Relaxed structures from a DFT study of Ge on Ga's site at the antiphase boundary on (110) in GaP (F-43m)

They can include metastable forms and reference structures, such as a clean host or a free molecule. Learned potentials proposed many of the starting structures, and made any amorphous part.

A guest at one site (Ga107GeP108, charge +1), relaxed in r2SCAN:
216
Lattice="0 10.904 0 -11.5654 0 0 0 0 34.7401" pbc="T T T"
Ga -9.638 2.931 0.947
Ga -5.783 2.931 0.947
Ga -1.928 2.931 0.947
P -7.71 4.292 0.931
P -3.855 4.292 0.931
P 0 4.292 0.932
Ga -9.638 8.383 0.947
Ga -5.783 8.383 0.946
Ga -1.928 8.383 0.947
P -7.711 9.744 0.931
P -3.855 9.744 0.931
P 0 9.744 0.931
Ga -7.711 0.205 2.846
Ga -3.855 0.205 2.846
Ga 0 0.205 2.846
Ga -7.71 5.657 2.846
Ga -3.855 5.657 2.846
Ga 0 5.657 2.848
P -9.638 1.566 2.887
P -5.783 1.566 2.887
P -1.928 1.566 2.887
P -9.638 7.018 2.887
P -5.783 7.018 2.887
P -1.928 7.018 2.887
Ga -9.638 2.948 4.813
Ga -5.783 2.947 4.813
Ga -1.928 2.948 4.813
P -7.71 4.302 4.764
P -3.856 4.302 4.764
P 0 4.303 4.768
Ga -9.638 8.399 4.814
Ga -5.783 8.399 4.813
Ga -1.928 8.399 4.814
P -7.711 9.754 4.765
P -3.855 9.754 4.765
P 0 9.754 4.765
P -9.638 1.498 6.728
P -5.783 1.497 6.728
P -1.928 1.498 6.728
P -9.638 6.948 6.73
P -5.783 6.949 6.729
P -1.928 6.948 6.73
Ga -7.711 0.09 6.762
Ga -3.855 0.09 6.762
Ga 0 0.09 6.761
Ga -7.71 5.54 6.761
Ga -3.856 5.54 6.761
Ga 0 5.542 6.766
Ga -7.708 3.996 8.615
Ga -3.858 3.996 8.615
Ga 0 3.997 8.622
Ga -7.711 9.448 8.615
Ga -3.855 9.448 8.615
Ga 0 9.448 8.613
P -9.637 2.588 8.66
P -5.783 2.585 8.661
P -1.929 2.588 8.66
P -9.638 8.04 8.66
P -5.783 8.041 8.659
P -1.927 8.04 8.66
Ga -9.637 1.133 10.556
Ga -5.783 1.134 10.564
Ga -1.928 1.133 10.556
P -7.708 5.238 10.621
P -3.858 5.238 10.621
P 0 5.24 10.634
Ga -9.634 6.591 10.564
Ga -5.783 6.598 10.566
Ga -1.931 6.591 10.564
P -7.712 10.682 10.625
P -3.854 10.682 10.625
P 0 10.683 10.622
P -9.632 2.52 12.494
P -5.783 2.519 12.499
P -1.934 2.52 12.494
Ga -7.705 3.886 12.529
Ga -3.861 3.886 12.529
Ga 0 3.858 12.523
P -9.643 7.965 12.509
P -5.783 7.981 12.506
P -1.923 7.965 12.509
Ga -7.715 9.339 12.543
Ga -3.85 9.339 12.543
Ga 0 9.332 12.533
Ga -9.649 1.155 14.416
Ga -5.783 1.166 14.435
Ga -1.916 1.155 14.415
Ga -5.783 6.626 14.44
P -7.703 5.249 14.454
P -3.863 5.249 14.454
P 0 5.24 14.465
Ga -9.614 6.62 14.453
Ga -1.952 6.62 14.453
P -7.714 10.711 14.467
P -3.852 10.711 14.467
P 0 10.694 14.459
P -9.643 2.529 16.383
P -5.783 2.518 16.382
P -1.923 2.528 16.382
Ga -7.692 3.917 16.382
Ga -3.873 3.917 16.382
Ge 0 3.89 16.382
P -9.636 7.98 16.382
P -5.783 7.98 16.382
P -1.929 7.98 16.382
Ga -7.707 9.348 16.382
Ga -3.859 9.348 16.382
Ga 0 9.341 16.382
Ga -9.649 1.155 18.349
Ga -5.783 1.167 18.33
Ga -1.917 1.155 18.349
P -7.703 5.249 18.311
P -3.863 5.249 18.311
P 0 5.24 18.3
Ga -9.614 6.62 18.311
Ga -5.783 6.626 18.325
Ga -1.952 6.62 18.311
P -7.713 10.711 18.298
P -3.852 10.711 18.298
P 0 10.694 18.306
Ga -7.705 3.886 20.236
Ga -3.861 3.886 20.236
Ga 0 3.858 20.242
Ga -7.715 9.339 20.222
Ga -3.85 9.339 20.222
Ga 0 9.332 20.232
P -9.632 2.52 20.271
P -5.783 2.519 20.266
P -1.934 2.52 20.271
P -9.642 7.965 20.256
P -5.783 7.981 20.259
P -1.923 7.965 20.256
P -7.708 5.238 22.144
P -3.858 5.238 22.144
P 0 5.24 22.131
P -7.712 10.682 22.14
P -3.854 10.682 22.14
P 0 10.683 22.142
Ga -9.637 1.133 22.209
Ga -5.783 1.134 22.201
Ga -1.928 1.133 22.209
Ga -9.634 6.591 22.201
Ga -5.783 6.598 22.199
Ga -1.931 6.591 22.201
P -9.637 2.588 24.105
P -5.783 2.585 24.104
P -1.928 2.588 24.105
Ga -3.858 3.996 24.15
Ga 0 3.997 24.142
P -9.638 8.04 24.104
P -5.783 8.041 24.106
P -1.927 8.04 24.104
Ga -7.711 9.449 24.15
Ga -3.855 9.449 24.15
Ga -7.708 3.996 24.15
Ga 0 9.448 24.152
Ga -7.711 0.09 26.002
Ga -3.855 0.09 26.002
Ga 0 0.09 26.003
P -9.638 1.498 26.036
P -5.783 1.497 26.036
P -1.927 1.498 26.036
Ga -7.71 5.541 26.003
Ga -3.856 5.541 26.003
Ga 0 5.542 25.998
P -9.638 6.948 26.035
P -5.783 6.949 26.036
P -1.928 6.948 26.035
Ga -9.638 2.948 27.952
Ga -5.783 2.947 27.952
Ga -1.928 2.948 27.952
P -7.71 4.302 28
P -3.855 4.302 28
P 0 4.303 27.996
Ga -9.638 8.399 27.951
Ga -5.783 8.4 27.951
Ga -1.928 8.399 27.951
P -7.711 9.754 27.999
P -3.855 9.754 27.999
P 0 9.754 28
Ga -7.711 0.205 29.918
Ga -3.855 0.205 29.918
Ga 0 0.205 29.919
P -9.638 1.566 29.878
P -5.783 1.566 29.878
P -1.928 1.566 29.878
Ga -7.71 5.657 29.919
Ga -3.855 5.657 29.919
Ga 0 5.657 29.916
P -9.638 7.018 29.877
P -5.783 7.019 29.878
P -1.928 7.018 29.877
Ga -9.638 2.932 31.818
Ga -5.783 2.931 31.818
Ga -1.928 2.932 31.818
P -7.71 4.292 31.833
P -3.855 4.292 31.833
P 0 4.292 31.832
Ga -9.638 8.383 31.818
Ga -5.783 8.384 31.818
Ga -1.928 8.383 31.818
P -7.711 9.744 31.833
P -3.855 9.744 31.833
P 0 9.744 31.833
Ga -7.711 0.205 33.752
Ga -3.855 0.205 33.752
Ga 0 0.205 33.752
P -9.638 1.567 33.752
P -5.783 1.567 33.752
P -1.928 1.567 33.752
Ga -7.71 5.657 33.752
Ga -3.855 5.657 33.752
Ga 0 5.657 33.752
P -9.638 7.019 33.752
P -5.783 7.019 33.752
P -1.928 7.019 33.752
